Relaxed surfaces of Zr5Mg2O12 (P-1)

Miller indices refer to the conventional cell with roughly a = 6.1 Å, b = 6.1 Å, c = 6.2 Å, alpha = 99.5°, beta = 99.4°, gamma = 99.0°. A slab's termination, or an adsorbate's site, needn't be the most stable one. Unless it was free, the lattice is the bulk crystal's, which may come from another functional.

A (111) slab (8 Mg, 48 O and 20 Zr atoms), relaxed in r2SCAN+rVV10:
76
Lattice="9.2418 0 0 -4.397 8.2075 0 0 0 25.9393" pbc="T T F"
O -0.427 1.432 7.484
O 5.703 2.888 7.68
O 2.013 7.686 7.719
O 3.046 0.554 7.977
O -1.137 5.369 8.018
O 5.348 6.662 8.194
Zr 1.035 0.487 8.406
Zr 6.955 1.356 8.353
Mg -0.016 7.098 8.401
Zr 6.33 4.74 8.543
Zr 3.826 2.365 8.839
Mg 0.22 3.963 8.899
O 4.058 4.453 8.887
Zr 3.235 6.393 8.852
O 1.602 2.465 9.133
O 1.351 5.623 9.185
O -1.579 3.139 9.547
O 7.989 0.07 9.704
O 5.252 1.244 9.658
O -0.464 7.046 10.402
O 1.217 0.242 10.47
O 6.304 5.175 10.574
O 3.493 2.691 10.92
O 3.193 6.032 10.976
O 0.602 3.983 11.148
Zr 1.034 6.012 11.272
Zr 1.594 2.118 11.374
Mg 4.471 4.448 11.35
Zr -2.185 6.966 11.53
Mg 4.828 1.227 11.648
Zr -1.512 3.593 11.594
Zr 3.787 7.985 11.783
O -0.496 1.757 11.913
O 5.905 2.926 12.058
O 1.688 7.906 12.077
O 2.913 0.486 12.486
O -1.115 5.519 12.516
O 5.307 6.907 12.608
O 4.121 4.353 13.332
O 1.301 5.741 13.424
O 1.67 2.566 13.454
O 7.92 0.127 13.881
O -1.502 3.354 13.863
O 5.079 1.295 14.027
Zr 5.641 3.275 14.157
Mg -0.245 1.825 14.291
Zr 1.698 7.667 14.346
Zr 2.371 4.294 14.409
Zr 2.99 0.935 14.566
Mg 4.957 6.812 14.589
Zr -0.848 5.248 14.667
O -0.416 7.277 14.791
O 1.09 0.361 15.019
O 6.235 5.228 14.963
O 3.124 6.085 15.365
O 3.366 2.811 15.469
O 0.65 4.214 15.537
O 5.836 2.983 16.236
O -0.668 1.809 16.281
O 1.765 8.121 16.393
O 2.981 0.588 16.806
O -1.164 5.637 16.754
Mg -0.034 7.297 17.041
Zr 0.757 0.687 17.1
Zr 6.193 4.867 17.088
O 5.37 6.807 17.052
Zr 3.098 6.52 17.396
Zr 3.549 2.565 17.533
Mg 0.202 4.162 17.538
Zr 6.87 1.696 17.586
O 4.08 4.598 17.745
O 1.323 5.891 17.921
O 1.538 2.498 17.962
O -1.827 3.574 18.22
O 8.122 0.165 18.259
O 5.01 1.62 18.455

A (10-2) slab (8 Mg, 48 O and 20 Zr atoms), relaxed in r2SCAN+rVV10:
76
Lattice="6.0078 0 0 -2.8562 12.4469 0 0 0 25.9875" pbc="T T F"
O 2.123 1.903 7.563
O 4.989 3.374 7.74
O 2.069 5.395 7.746
O 4.937 0.189 7.949
O -1.071 6.996 8.048
O 2.097 8.558 8.059
Zr 1.01 3.553 8.311
Mg 0.905 0.277 8.535
Zr 3.877 1.817 8.545
Zr 0.918 6.826 8.538
Mg 4.098 5.084 8.645
O 3.521 10.702 8.611
Zr -2.006 8.746 8.713
Zr 1.465 10.8 8.773
O -0.051 9.3 9.241
O -0.121 12.201 9.217
O 2.839 3.497 9.54
O 0.179 5.06 9.465
O 0.383 2.024 9.553
O 1.32 7.246 10.497
O 3.889 5.644 10.678
O 3.806 8.669 10.688
O 4.028 1.429 10.759
O 1.461 10.767 10.791
O -2.156 12.284 11.197
Zr 0.14 8.873 11.31
Zr -0.141 12.29 11.317
Mg -0.054 5.479 11.412
Zr -0.084 1.752 11.484
Zr 3.215 3.744 11.527
Zr 2.995 7.018 11.824
Mg 3.201 10.445 11.764
O -0.806 3.65 11.852
O 1.914 2.095 12.08
O 1.829 5.211 12.222
O -0.751 10.4 12.255
O -0.765 7.299 12.36
O 1.796 8.704 12.631
O 3.264 0.11 13.356
O -0.184 1.515 13.628
O 2.954 10.861 13.733
O 3.231 3.604 13.766
O 3.146 6.72 13.908
O -0.142 5.165 14.136
Zr 2.064 1.796 14.163
Mg -0.998 10.816 14.224
Zr 1.845 5.07 14.461
Zr -0.864 7.062 14.504
Mg 5.114 3.335 14.576
Zr 2.345 8.971 14.671
Zr 2.063 12.388 14.678
O -1.648 8.977 14.791
O 1.032 7.385 15.229
O 0.742 10.494 15.197
O 1.253 0.146 15.299
O 1.17 3.17 15.31
O 3.74 1.568 15.49
O 2.221 5.318 16.447
O -1.331 6.79 16.434
O 4.881 3.754 16.522
O 2.254 11.962 16.746
O 2.324 9.06 16.771
Zr 0.738 10.461 17.215
Zr 1.057 0.068 17.275
Mg 0.962 3.731 17.343
Zr 4.142 1.988 17.449
Zr 1.182 6.997 17.442
O -1.317 10.559 17.376
Mg -1.854 8.537 17.452
Zr 4.049 5.261 17.677
O 2.963 0.256 17.928
O 0.122 1.819 17.939
O 0.123 8.625 18.038
O 2.991 3.419 18.242
O 0.07 5.441 18.247
O 2.936 6.912 18.424

A (02-1) slab (8 Mg, 48 O and 20 Zr atoms), relaxed in r2SCAN+rVV10:
76
Lattice="6.1554 0 0 -2.9841 12.636 0 0 0 25.4151" pbc="T T F"
O 2.681 8.204 7.56
O -0.348 9.89 7.591
O 2.516 11.654 7.639
O 5.372 1.954 7.823
O -0.462 6.633 7.814
O 2.687 0.716 7.977
Zr 3.602 9.994 8.182
Mg 0.605 0.658 8.341
Zr 3.685 2.542 8.4
Zr 0.577 11.503 8.436
Zr 0.797 8.074 8.57
Mg 0.378 4.87 8.69
Zr 3.822 6.62 8.683
O 4.41 4.546 8.884
O 1.654 3.266 8.971
O 1.873 6.195 8.963
O -1.688 8.483 9.377
O 1.757 9.876 9.375
O -1.554 11.35 9.38
O 0.47 1.041 10.342
O 3.866 2.456 10.403
O 0.741 12.156 10.439
O 0.549 7.695 10.589
O 0.355 4.742 10.738
O 3.934 6.314 10.809
Zr 1.431 2.872 10.927
Zr 4.589 4.319 11.242
Mg 1.76 6.193 11.176
Zr -1.295 11.997 11.308
Zr -1.291 8.205 11.352
Mg 1.632 10.177 11.39
Zr 4.87 0.858 11.535
O -0.509 10.07 11.782
O 2.925 8.696 11.927
O 2.96 11.679 11.872
O 2.362 1.248 12.049
O 2.633 4.173 12.109
O -0.379 2.719 12.191
O 1.693 6.484 13.224
O 4.837 5.031 13.306
O -1.047 7.955 13.366
O 4.545 0.508 13.488
O 1.526 10.161 13.543
O -1.161 11.77 13.633
Zr 2.601 8.346 13.88
Mg 2.854 11.663 14.025
Zr 2.606 0.998 14.063
Zr -0.374 9.843 14.107
Mg -0.445 3.01 14.239
Zr 2.881 4.884 14.173
Zr -0.116 6.332 14.488
O 3.536 2.889 14.606
O 0.96 4.462 14.678
O 0.766 1.508 14.827
O 3.605 6.748 15.012
O 3.745 9.684 14.976
O 0.845 8.162 15.073
O 3.003 0.72 16.038
O -0.115 10.489 16.035
O 2.729 11.964 16.04
O -0.339 5.938 16.444
O -0.558 3.008 16.452
O 3.06 4.658 16.531
Zr 3.649 2.583 16.732
Mg 0.937 4.334 16.725
Zr 0.518 1.13 16.845
Zr 3.785 6.662 17.015
Zr -2.247 10.337 16.979
Mg 0.71 8.545 17.074
Zr 0.884 11.845 17.233
O -1.372 8.487 17.438
O 1.776 2.57 17.601
O 2.098 7.249 17.592
O 1.97 10.185 17.776
O -1.321 11.949 17.824
O 4.789 0.999 17.855

A (2-10) slab (8 Mg, 48 O and 20 Zr atoms), relaxed in r2SCAN+rVV10:
76
Lattice="6.2562 0 0 2.9357 12.2797 0 0 0 25.6055" pbc="T T F"
O 2.567 9.413 7.431
O 5.805 11.149 7.526
O 5.334 1.18 7.79
O 5.462 4.128 7.814
O 5.589 7.872 7.843
O 2.6 2.329 7.855
Mg 6.88 9.529 8.078
Zr 6.763 2.479 8.293
Mg 3.289 11.186 8.35
O 1.614 4.758 8.397
Zr 3.503 0.406 8.456
Zr 3.518 4.079 8.496
Zr 3.602 8.172 8.535
Zr 6.303 6.119 8.63
O 4.189 6.017 9.063
O 1.328 0.501 9.16
O 7.921 7.499 9.151
O 7.721 11.127 9.394
O 4.111 9.808 9.508
O 6.504 2.674 10.224
O 3.725 3.802 10.422
O 3.585 0.902 10.572
O 6.31 6.099 10.686
O 3.671 7.601 10.991
O 6.44 9.132 10.994
Zr 1.482 0.939 11.142
Zr 7.825 7.676 11.272
Mg 1.048 4.22 11.365
Zr 4.291 5.58 11.358
Zr 7.307 11.232 11.37
Mg 4.747 2.312 11.478
Zr 4.454 9.474 11.487
O 5.21 11.354 11.755
O 5.87 0.436 11.929
O 2.447 9.753 12.017
O 1.947 2.629 12.144
O 2.316 5.62 12.093
O 5.523 4.135 12.296
O 7.53 7.666 13.31
O 4.482 6.181 13.513
O 4.85 9.172 13.462
O 4.351 2.048 13.589
O 7.184 11.365 13.676
O 1.588 0.447 13.85
Zr 2.344 2.326 14.119
Mg 8.307 9.488 14.127
Zr 5.747 0.569 14.235
Zr 2.507 6.22 14.247
Mg 5.75 7.581 14.241
Zr 5.229 4.124 14.334
Zr 5.316 10.862 14.463
O 6.614 2.668 14.611
O 3.126 4.2 14.614
O 6.743 5.701 14.92
O 3.213 10.899 15.033
O 3.072 7.998 15.184
O 6.55 9.127 15.382
O 2.687 1.993 16.097
O 5.333 0.674 16.211
O 5.47 11.3 16.446
O 5.133 4.302 16.454
O 2.609 5.784 16.543
Zr 6.75 5.681 16.976
Zr 3.195 3.628 17.07
Zr 3.279 7.722 17.11
Zr 3.294 11.395 17.149
O 5.183 7.042 17.209
Mg 3.508 0.615 17.256
Zr 6.291 9.321 17.313
Mg 6.173 2.272 17.527
O 1.208 3.928 17.762
O 7.592 7.672 17.791
O 4.198 9.471 17.75
O 7.72 10.62 17.816
O 0.992 0.652 18.08
O 4.231 2.388 18.175
